Relaxed structures: Fm-3m Cu(111) on R-3c Al2O3(01-12)

13 cells of Cu(111) on 3 of Al2O3(01-12), with [1-32] along [20-2-1]; the film is strained by +4.7% and −2.9% in the plane and −0.3% along its normal. The learned potential PET-MAD placed the film on the substrate, for up to three pairs of terminations. DFT then relaxed up to 6 Å on each side of the interface, with the rest of the substrate held and the rest of the film rigid, and the same atoms of each slab alone.

The interface (Al60Cu78O90), relaxed in r2SCAN+rVV10:
228
Lattice="4.7491 5.1145 0 -9.4981 5.1145 0 0 0 43.2" pbc="T T F"
O -1.608 1.017 7.536
O -5.515 3.575 7.538
O -0.766 3.575 7.538
O -6.357 6.132 7.536
O -1.608 6.132 7.536
O -5.515 8.689 7.538
Al -0.135 0.123 7.945
Al -2.239 2.68 7.945
Al -4.884 5.237 7.945
Al -0.135 5.237 7.945
Al -6.988 7.795 7.945
Al -2.239 7.795 7.945
O 0.93 1.597 8.451
O -3.304 4.154 8.451
O 1.445 4.154 8.451
O -3.819 6.712 8.451
O 0.93 6.712 8.451
O -3.304 9.268 8.451
Al -4.731 3.032 9.227
Al 0.019 3.032 9.227
Al -7.141 5.589 9.226
Al -2.392 5.589 9.226
Al 2.357 5.589 9.226
Al -4.731 8.146 9.227
O -1.639 2.291 9.675
O -5.484 4.849 9.676
O -0.735 4.849 9.676
O 4.014 4.849 9.676
O -6.388 7.406 9.675
O -1.639 7.406 9.675
O -4.013 3.118 10.953
O 0.736 3.118 10.953
O -7.86 5.676 10.952
O -3.111 5.676 10.952
O 1.638 5.676 10.952
O -4.013 8.232 10.953
Al -2.373 2.348 11.338
Al -4.75 4.905 11.339
Al -0.001 4.905 11.339
Al -7.122 7.462 11.338
Al -2.373 7.463 11.338
Al -4.75 10.02 11.339
O -0.92 1.233 12.046
O -6.203 3.791 12.046
O -1.454 3.791 12.046
O 3.295 3.791 12.046
O -5.669 6.348 12.046
O -0.92 6.348 12.046
Al -4.749 2.676 12.754
Al 0 2.676 12.754
Al -7.124 5.233 12.754
Al -2.375 5.233 12.754
Al 2.375 5.233 12.754
Al -4.749 7.79 12.754
O -3.102 1.909 13.109
O 1.647 1.909 13.109
O -4.022 4.466 13.109
O 0.727 4.466 13.109
O -3.102 7.023 13.109
O -4.022 9.58 13.109
O -0.727 2.763 14.454
O -6.396 5.32 14.454
O -1.647 5.32 14.454
O 3.102 5.32 14.454
O -5.476 7.878 14.454
O -0.727 7.878 14.454
Al -2.374 1.996 14.81
Al -4.749 4.553 14.81
Al 0 4.553 14.81
Al -7.124 7.11 14.81
Al -2.374 7.11 14.81
Al -4.749 9.668 14.81
O -3.295 3.438 15.518
O 1.454 3.438 15.518
O -8.578 5.995 15.518
O -3.829 5.995 15.518
O 0.92 5.995 15.518
O -3.295 8.553 15.518
Al 0 2.323 16.226
Al -7.124 4.881 16.226
Al -2.374 4.881 16.226
Al 2.374 4.881 16.226
Al -4.749 7.438 16.226
Al 0 7.438 16.226
O -1.647 1.556 16.581
O -5.476 4.113 16.581
O -0.727 4.113 16.581
O -6.396 6.671 16.581
O -1.647 6.671 16.581
O -5.476 9.228 16.581
O -4.022 2.411 17.926
O 0.727 2.411 17.926
O -7.851 4.968 17.926
O -3.102 4.968 17.926
O 1.647 4.968 17.926
O -4.022 7.525 17.926
Al -2.375 1.643 18.282
Al -4.749 4.201 18.282
Al 0 4.201 18.282
Al -7.124 6.758 18.282
Al -2.374 6.758 18.282
Al -4.749 9.315 18.282
O -0.921 0.528 18.979
O -1.456 3.086 18.984
O -5.669 5.642 18.978
O -0.919 5.642 18.984
O -6.204 8.2 18.977
O -1.453 8.199 18.98
Al -0.002 1.967 19.693
Al -7.125 4.525 19.689
Al -2.373 4.529 19.698
Al 2.37 4.523 19.688
Al -4.746 7.081 19.689
Al 0.001 7.084 19.694
O -4.017 3.763 20.067
O 0.726 3.756 20.069
O -7.855 6.319 20.064
O -3.099 6.319 20.067
O 1.644 6.317 20.066
O -4.019 8.876 20.062
O -0.726 2.029 21.377
O -6.404 4.6 21.366
O -1.652 4.599 21.386
O 3.092 4.588 21.363
O -5.469 7.152 21.363
O -0.718 7.162 21.376
Al -2.373 1.278 21.772
Al -0.016 3.831 21.777
Al -4.753 3.855 21.768
Al -7.118 6.401 21.764
Al -2.362 6.407 21.777
Al -4.755 8.957 21.765
O -3.299 2.716 22.527
O 1.434 2.712 22.529
O -8.573 5.274 22.523
O -3.811 5.284 22.52
O 0.919 5.266 22.52
O -3.3 7.839 22.52
Al 2.409 4.181 23.134
Al -4.788 6.758 23.148
Al -0.053 1.624 23.166
Al -7.082 4.205 23.153
Al -2.332 4.203 23.172
Al -0.028 6.766 23.155
O -0.787 3.319 23.493
O -5.5 3.378 23.473
O -6.355 5.908 23.454
O -1.594 5.924 23.495
O 3.132 5.868 23.478
O -5.526 8.448 23.452
Cu -5.104 4.069 25.44
Cu 2.644 5.41 25.504
Cu -6.566 6.071 25.481
Cu -1.531 6.776 25.502
Cu -5.403 8.494 25.49
Cu -3.598 2.193 25.623
Cu -0.998 2.696 25.553
Cu 1.536 2.992 25.608
Cu 0.152 5.002 25.604
Cu 0.469 0.65 25.656
Cu -2.635 4.494 25.726
Cu -4.017 6.47 25.681
Cu -2.929 8.813 25.686
Cu -0.338 7.759 27.55
Cu -0.99 1.128 27.584
Cu -2.448 3.052 27.644
Cu 0.103 3.472 27.621
Cu 2.678 3.906 27.552
Cu -6.488 4.651 27.576
Cu -4.017 4.986 27.634
Cu -1.366 5.409 27.611
Cu 1.212 5.842 27.619
Cu -7.909 6.63 27.62
Cu -5.436 7.016 27.578
Cu -2.833 7.354 27.64
Cu -4.325 9.346 27.622
Cu -2.427 1.584 29.647
Cu 0.135 1.979 29.634
Cu -3.913 3.529 29.623
Cu 1.23 4.346 29.625
Cu 3.778 4.745 29.635
Cu -7.915 5.124 29.621
Cu -5.372 5.533 29.643
Cu -2.814 5.888 29.633
Cu -0.243 6.309 29.634
Cu -6.812 7.516 29.633
Cu -4.263 7.871 29.63
Cu -1.706 8.282 29.635
Cu -1.331 3.947 29.655
Cu 0.176 0.487 31.675
Cu -1.285 2.454 31.675
Cu 1.272 2.848 31.675
Cu -5.303 4.028 31.675
Cu -2.746 4.421 31.675
Cu -0.189 4.815 31.675
Cu 2.368 5.208 31.675
Cu -6.765 5.995 31.675
Cu -4.208 6.388 31.675
Cu -1.65 6.782 31.675
Cu 0.907 7.175 31.675
Cu -5.669 8.355 31.675
Cu -3.112 8.749 31.675
Cu -1.224 0.98 33.696
Cu -2.685 2.947 33.696
Cu -0.128 3.34 33.696
Cu 2.429 3.734 33.696
Cu -6.703 4.52 33.696
Cu -4.146 4.914 33.696
Cu -1.589 5.307 33.696
Cu 0.968 5.701 33.696
Cu -8.165 6.488 33.696
Cu -5.607 6.881 33.696
Cu -3.05 7.274 33.696
Cu -0.493 7.668 33.696
Cu -4.511 9.242 33.696
Cu -2.621 1.47 35.706
Cu -0.064 1.864 35.706
Cu -4.082 3.438 35.706
Cu -1.525 3.831 35.706
Cu 1.032 4.224 35.706
Cu 3.589 4.618 35.706
Cu -8.101 5.011 35.706
Cu -5.544 5.405 35.706
Cu -2.986 5.798 35.706
Cu -0.429 6.192 35.706
Cu -7.005 7.372 35.706
Cu -4.448 7.765 35.706
Cu -1.891 8.159 35.706

The strained slab of Fm-3m Cu(111) alone (Cu78), relaxed in r2SCAN+rVV10:
78
Lattice="4.7491 5.1145 0 -9.4981 5.1145 0 0 0 24" pbc="T T F"
Cu 0.39 0.611 6.959
Cu -3.631 2.184 6.958
Cu -1.071 2.579 6.96
Cu 1.486 2.971 6.959
Cu -5.09 4.153 6.959
Cu -2.533 4.545 6.957
Cu 0.025 4.937 6.958
Cu 2.581 5.333 6.959
Cu -6.551 6.118 6.958
Cu -3.993 6.513 6.958
Cu -1.437 6.904 6.959
Cu -5.456 8.481 6.959
Cu -2.897 8.872 6.958
Cu -1.018 1.099 8.971
Cu -2.48 3.066 8.971
Cu 0.078 3.46 8.972
Cu 2.635 3.854 8.971
Cu -6.498 4.641 8.971
Cu -3.94 5.034 8.971
Cu -1.385 5.424 8.971
Cu 1.173 5.821 8.97
Cu -7.959 6.607 8.971
Cu -5.402 7 8.972
Cu -2.843 7.394 8.971
Cu -0.287 7.789 8.971
Cu -4.306 9.361 8.971
Cu -2.427 1.588 10.992
Cu 0.13 1.982 10.992
Cu -3.89 3.556 10.992
Cu -1.332 3.949 10.99
Cu 1.226 4.344 10.992
Cu 3.784 4.735 10.991
Cu -7.907 5.129 10.992
Cu -5.351 5.524 10.992
Cu -2.793 5.916 10.991
Cu -0.236 6.311 10.991
Cu -6.812 7.491 10.991
Cu -4.253 7.883 10.992
Cu -1.697 8.278 10.992
Cu 0.182 0.505 13.011
Cu -3.837 2.079 13.011
Cu -1.28 2.472 13.011
Cu 1.278 2.865 13.011
Cu -5.298 4.046 13.011
Cu -2.741 4.439 13.011
Cu -0.184 4.832 13.011
Cu 2.374 5.226 13.011
Cu -6.759 6.013 13.011
Cu -4.202 6.406 13.011
Cu -1.645 6.8 13.011
Cu -5.663 8.373 13.011
Cu -3.106 8.767 13.011
Cu -1.218 0.997 15.032
Cu -2.679 2.964 15.032
Cu -0.122 3.358 15.032
Cu 2.435 3.751 15.032
Cu -6.698 4.538 15.032
Cu -4.141 4.932 15.032
Cu -1.583 5.325 15.032
Cu 0.974 5.718 15.032
Cu -8.159 6.505 15.032
Cu -5.602 6.899 15.032
Cu -3.045 7.292 15.032
Cu -0.487 7.686 15.032
Cu -4.506 9.259 15.032
Cu -2.616 1.488 17.043
Cu -0.058 1.882 17.043
Cu -4.077 3.455 17.043
Cu -1.52 3.849 17.043
Cu 1.037 4.242 17.043
Cu 3.595 4.636 17.043
Cu -8.095 5.029 17.043
Cu -5.538 5.423 17.043
Cu -2.981 5.816 17.043
Cu -0.424 6.209 17.043
Cu -6.999 7.39 17.043
Cu -4.442 7.783 17.043
Cu -1.885 8.177 17.043
